Relaxed structures: P-3m1 SrZn2As2(10-11) on I-42d AgAlSe2(110)

4 cells of SrZn2As2(10-11) on 3 of AgAlSe2(110), with [1-210] along [1-10]; the film is strained by +0.6% and +0.6% in the plane and +0.0% along its normal. The learned potential PET-MAD placed the film on the substrate, for up to three pairs of terminations. DFT then relaxed up to 6 Å on each side of the interface, with the rest of the substrate held and the rest of the film rigid, and the same atoms of each slab alone.

The interface (27 Ag, 27 Al, 56 As, 54 Se, 28 Sr and 56 Zn atoms), relaxed in r2SCAN+rVV10:
248
Lattice="5.186 6.6733 0 -15.4736 6.6733 0 0 0 53.76" pbc="T T F"
Se 0.319 2.667 6.849
Se -8.268 9.34 6.849
Se -1.382 9.34 6.849
Se -11.172 5.794 7.521
Se -4.285 5.794 7.521
Se 2.602 5.794 7.521
Ag -0.283 0.434 7.959
Al -4.797 3.531 7.998
Al 2.09 3.531 7.998
Ag -8.87 7.108 7.959
Ag -1.983 7.108 7.959
Al -6.497 10.205 7.998
Ag -7.41 3.204 9.26
Ag -0.524 3.204 9.26
Ag -9.111 9.877 9.26
Se -3.205 2.456 9.386
Se -11.792 9.13 9.386
Se -4.906 9.13 9.386
Al -12.052 6.742 9.506
Al -5.165 6.742 9.506
Al 1.721 6.742 9.506
Se -7.397 5.883 9.731
Se -0.511 5.883 9.731
Se -9.098 12.556 9.731
Se -10.882 5.981 11.476
Se -3.995 5.981 11.476
Se 2.892 5.981 11.476
Ag -4.302 3.347 11.634
Ag 2.584 3.347 11.634
Al -8.601 6.665 11.636
Al -1.714 6.665 11.636
Al 5.172 6.665 11.636
Ag -6.003 10.02 11.634
Se 0.114 2.384 11.75
Se -8.473 9.058 11.75
Se -1.586 9.058 11.75
Se -7.608 5.718 13.584
Se -0.722 5.717 13.584
Se -9.309 12.391 13.584
Al -7.737 3.337 13.738
Al -0.85 3.337 13.738
Ag -12.03 6.673 13.738
Ag -5.144 6.673 13.738
Ag 1.743 6.673 13.738
Al -9.437 10.01 13.738
Se -3.126 2.624 13.892
Se -11.713 9.297 13.892
Se -4.826 9.297 13.892
Se 0.318 2.624 15.696
Se -8.269 9.297 15.696
Se -1.383 9.297 15.696
Ag 0 0 15.851
Al -4.293 3.337 15.851
Al 2.593 3.337 15.851
Ag -8.587 6.673 15.851
Ag -1.7 6.673 15.851
Al -5.994 10.01 15.851
Se -11.052 5.718 16.005
Se -4.165 5.718 16.005
Se 2.722 5.717 16.005
Se -3.315 2.381 17.809
Se -11.902 9.054 17.809
Se -5.015 9.054 17.809
Ag -7.737 3.337 17.963
Ag -0.85 3.337 17.963
Al -12.03 6.673 17.963
Al -5.144 6.673 17.963
Al 1.743 6.673 17.963
Ag -9.437 10.01 17.963
Se -7.419 5.961 18.117
Se -0.533 5.961 18.117
Se -9.12 12.634 18.117
Se 3.044 5.742 19.777
Se -3.89 5.884 19.805
Se -10.944 6.087 20.009
Al -1.679 6.73 20.045
Ag -6.149 10.148 20.011
Al -8.61 6.709 20.064
Se -1.378 9.093 20.091
Al -10.235 13.303 20.149
Se 0.213 2.345 20.213
Ag -4.061 3.266 20.201
Se -8.596 9.113 20.287
Ag -12.686 9.771 20.446
Ag 1.749 6.71 21.728
Se -0.693 5.722 21.946
Ag -5.339 6.348 21.916
Se -4.622 8.988 21.859
Al -7.682 3.393 21.951
Al -0.84 3.347 22.118
Se -7.796 5.758 22.077
Se -9.422 12.388 22.287
Al -9.542 9.959 22.361
Se -3.049 2.543 22.462
Ag -12.059 6.422 22.599
Se -11.755 9.18 22.919
Al -6.043 10.383 23.044
Se -1.322 9.305 23.896
Se -3.838 5.872 24.008
Se -7.868 9.208 23.953
Se 0.173 2.672 24.154
Al -4.343 3.59 24.227
Se 2.287 6.029 24.21
Se -10.404 5.374 24.322
Ag -1.071 6.556 24.431
Al 2.256 3.751 24.601
Ag 4.822 6.686 24.644
Ag -6.163 7.126 24.663
Zn -3.981 5.784 26.529
Zn -1.489 9.1 26.464
Zn -9.097 12.333 26.581
Zn -11.593 8.931 26.702
Sr -6.37 10.272 26.714
As -4.287 3.276 26.771
Sr -8.997 6.845 26.77
Sr -1.16 3.552 26.861
As -12.107 6.624 27.038
As -1.692 6.649 26.975
Sr 1.428 6.882 26.969
As -9.454 9.959 27.002
As 2.009 3.744 27.195
As -0.631 0.449 27.296
As -8.471 3.825 27.297
As -5.904 7.162 27.286
Zn -6.31 4.786 28.07
Zn -3.663 8.17 28.096
Zn -13.916 8.041 28.18
Zn -11.28 11.427 28.166
Zn -3.881 2.983 29.434
Zn -1.292 6.338 29.428
Zn -11.693 6.334 29.475
Zn -9.091 9.663 29.455
As -1.658 3.925 30.072
As -9.443 7.259 30.1
As 0.937 7.264 30.108
As -6.852 10.6 30.104
Sr -1.149 0.849 30.341
Sr -8.935 4.189 30.327
Sr 1.44 4.18 30.326
Sr -6.351 7.544 30.329
As -5.717 4.402 30.477
As -3.168 7.74 30.518
As -13.525 7.802 30.619
As -10.935 11.117 30.602
Zn -3.504 5.358 31.28
Zn -11.241 8.694 31.28
Zn -0.911 8.694 31.28
Zn -8.648 12.031 31.28
Zn -1.369 3.652 32.611
Zn -9.106 6.989 32.611
Zn 1.224 6.989 32.611
Zn -6.513 10.326 32.611
As -1.709 1.247 33.365
As -9.446 4.584 33.365
As 0.884 4.584 33.365
As -6.853 7.921 33.365
Sr -6.309 4.836 33.57
Sr -14.046 8.173 33.57
Sr -3.716 8.173 33.57
Sr -11.453 11.51 33.57
As -3.168 5.09 33.777
As -10.905 8.427 33.777
As -0.575 8.427 33.777
As -8.312 11.764 33.777
Zn -3.503 2.681 34.532
Zn -11.24 6.018 34.532
Zn -0.91 6.018 34.532
Zn -8.647 9.355 34.532
Zn -1.369 0.976 35.863
Zn -9.105 4.313 35.863
Zn 1.224 4.313 35.863
Zn -6.512 7.649 35.863
As 0.885 1.908 36.617
As -6.852 5.244 36.617
As 3.478 5.244 36.617
As -4.259 8.581 36.617
Sr -3.716 5.497 36.822
Sr -11.452 8.833 36.822
Sr -1.123 8.833 36.822
Sr -8.859 12.17 36.822
As -3.168 2.414 37.029
As -10.905 5.751 37.029
As -0.575 5.751 37.029
As -8.312 9.087 37.029
Zn -0.91 3.342 37.784
Zn -8.647 6.678 37.784
Zn 1.683 6.678 37.784
Zn -6.054 10.015 37.784
Zn 1.225 1.636 39.115
Zn -6.512 4.973 39.115
Zn 3.818 4.973 39.115
Zn -3.919 8.31 39.115
As -4.259 5.905 39.869
As -11.995 9.241 39.869
As -1.666 9.241 39.869
As -9.402 12.578 39.869
Sr -3.715 2.821 40.074
Sr -11.452 6.157 40.074
Sr -1.122 6.157 40.074
Sr -8.859 9.494 40.074
As -0.574 3.074 40.281
As -8.311 6.411 40.281
As 2.019 6.411 40.281
As -5.718 9.748 40.281
Zn -0.909 0.665 41.036
Zn -8.646 4.002 41.036
Zn 1.684 4.002 41.036
Zn -6.053 7.339 41.036
Zn -3.918 5.633 42.367
Zn -11.655 8.97 42.367
Zn -1.325 8.97 42.367
Zn -9.062 12.307 42.367
As -4.252 3.224 43.078
As -11.989 6.561 43.078
As -1.659 6.561 43.078
As -9.396 9.898 43.078
Sr -1.116 3.472 43.31
Sr -8.852 6.809 43.31
Sr 1.477 6.809 43.31
Sr -6.259 10.145 43.31
As -0.583 0.388 43.544
As -8.319 3.724 43.544
As 2.01 3.724 43.544
As -5.726 7.061 43.544
Zn -6.056 4.639 44.273
Zn -13.793 7.975 44.273
Zn -3.463 7.975 44.273
Zn -11.2 11.312 44.273
Zn -3.763 2.855 45.492
Zn -11.499 6.192 45.492
Zn -1.17 6.192 45.492
Zn -8.906 9.528 45.492
As -1.592 3.843 46.416
As -9.329 7.179 46.416
As 1.001 7.179 46.416
As -6.736 10.516 46.416
Sr -1.083 0.772 46.61
Sr -8.819 4.109 46.61
Sr 1.511 4.109 46.61
Sr -6.226 7.445 46.61
As -5.721 4.378 46.786
As -13.457 7.715 46.786
As -3.127 7.715 46.786
As -10.864 11.052 46.786
Zn -3.45 5.291 46.92
Zn -11.187 8.628 46.92
Zn -0.857 8.628 46.92
Zn -8.594 11.964 46.92

The strained slab of P-3m1 SrZn2As2(10-11) alone (56 As, 28 Sr and 56 Zn atoms), relaxed in r2SCAN+rVV10:
140
Lattice="5.186 6.6733 0 -15.4736 6.6733 0 0 0 33.6" pbc="T T F"
Zn -3.969 5.691 6.735
Zn -11.706 9.029 6.734
Zn -1.376 9.028 6.735
Zn -9.113 12.365 6.735
As -4.296 3.269 6.825
As -12.033 6.606 6.825
As -1.703 6.606 6.825
As -9.44 9.943 6.825
Sr -1.211 3.549 7.028
Sr -8.948 6.886 7.028
Sr 1.381 6.886 7.028
Sr -6.355 10.223 7.029
As -0.692 0.471 7.197
As -8.428 3.808 7.197
As 1.901 3.808 7.197
As -5.835 7.145 7.197
Zn -6.277 4.811 8.115
Zn -14.013 8.148 8.115
Zn -3.683 8.148 8.115
Zn -11.421 11.485 8.115
Zn -3.947 3 9.33
Zn -11.684 6.337 9.33
Zn -1.354 6.337 9.33
Zn -9.091 9.673 9.33
As -1.704 3.929 10.087
As -9.441 7.266 10.087
As 0.889 7.266 10.086
As -6.847 10.603 10.086
Sr -1.171 0.844 10.311
Sr -8.908 4.18 10.311
Sr 1.421 4.18 10.311
Sr -6.315 7.517 10.311
As -5.76 4.42 10.53
As -13.497 7.757 10.531
As -3.167 7.757 10.531
As -10.904 11.094 10.53
Zn -3.511 5.356 11.258
Zn -11.248 8.693 11.258
Zn -0.918 8.693 11.258
Zn -8.655 12.029 11.258
Zn -1.376 3.651 12.589
Zn -9.113 6.987 12.589
Zn 1.217 6.987 12.589
Zn -6.52 10.324 12.589
As -1.716 1.246 13.344
As -9.453 4.582 13.344
As 0.877 4.582 13.344
As -6.859 7.919 13.344
Sr -6.316 4.835 13.549
Sr -14.053 8.171 13.549
Sr -3.723 8.171 13.549
Sr -11.46 11.508 13.549
As -3.175 5.088 13.755
As -10.912 8.425 13.755
As -0.582 8.425 13.755
As -8.319 11.762 13.755
Zn -3.51 2.679 14.51
Zn -11.247 6.016 14.51
Zn -0.917 6.016 14.51
Zn -8.654 9.353 14.51
Zn -1.375 0.974 15.841
Zn -9.112 4.311 15.841
Zn 1.218 4.311 15.841
Zn -6.519 7.647 15.841
As 0.878 1.906 16.596
As -6.859 5.242 16.596
As 3.471 5.242 16.596
As -4.266 8.579 16.596
Sr -3.722 5.495 16.801
Sr -11.459 8.832 16.801
Sr -1.129 8.832 16.801
Sr -8.866 12.168 16.801
As -3.175 2.412 17.007
As -10.912 5.749 17.007
As -0.582 5.749 17.007
As -8.319 9.085 17.007
Zn -0.917 3.34 17.762
Zn -8.653 6.676 17.762
Zn 1.676 6.676 17.762
Zn -6.06 10.013 17.762
Zn 1.218 1.634 19.093
Zn -6.519 4.971 19.093
Zn 3.811 4.971 19.093
Zn -3.926 8.308 19.093
As -4.265 5.903 19.847
As -12.002 9.239 19.847
As -1.672 9.239 19.847
As -9.409 12.576 19.847
Sr -3.722 2.819 20.053
Sr -11.459 6.155 20.053
Sr -1.129 6.155 20.053
Sr -8.866 9.492 20.053
As -0.581 3.072 20.259
As -8.318 6.409 20.259
As 2.012 6.409 20.259
As -5.725 9.746 20.259
Zn -0.916 0.664 21.014
Zn -8.653 4 21.014
Zn 1.677 4 21.014
Zn -6.06 7.337 21.014
Zn -3.925 5.631 22.345
Zn -11.662 8.968 22.345
Zn -1.332 8.968 22.345
Zn -9.069 12.305 22.345
As -4.259 3.223 23.056
As -11.996 6.559 23.056
As -1.666 6.559 23.056
As -9.403 9.896 23.056
Sr -1.122 3.47 23.288
Sr -8.859 6.807 23.288
Sr 1.471 6.807 23.288
Sr -6.266 10.144 23.288
As -0.59 0.386 23.522
As -8.326 3.722 23.522
As 2.004 3.722 23.522
As -5.733 7.059 23.522
Zn -6.063 4.637 24.251
Zn -13.8 7.974 24.251
Zn -3.47 7.974 24.251
Zn -11.207 11.31 24.251
Zn -3.769 2.853 25.47
Zn -11.506 6.19 25.47
Zn -1.176 6.19 25.47
Zn -8.913 9.527 25.47
As -1.599 3.841 26.394
As -9.335 7.178 26.394
As 0.994 7.178 26.394
As -6.742 10.514 26.394
Sr -1.089 0.77 26.589
Sr -8.826 4.107 26.589
Sr 1.504 4.107 26.589
Sr -6.233 7.444 26.589
As -5.727 4.377 26.765
As -13.464 7.713 26.765
As -3.134 7.713 26.765
As -10.871 11.05 26.765
Zn -3.457 5.289 26.898
Zn -11.194 8.626 26.898
Zn -0.864 8.626 26.898
Zn -8.6 11.963 26.898
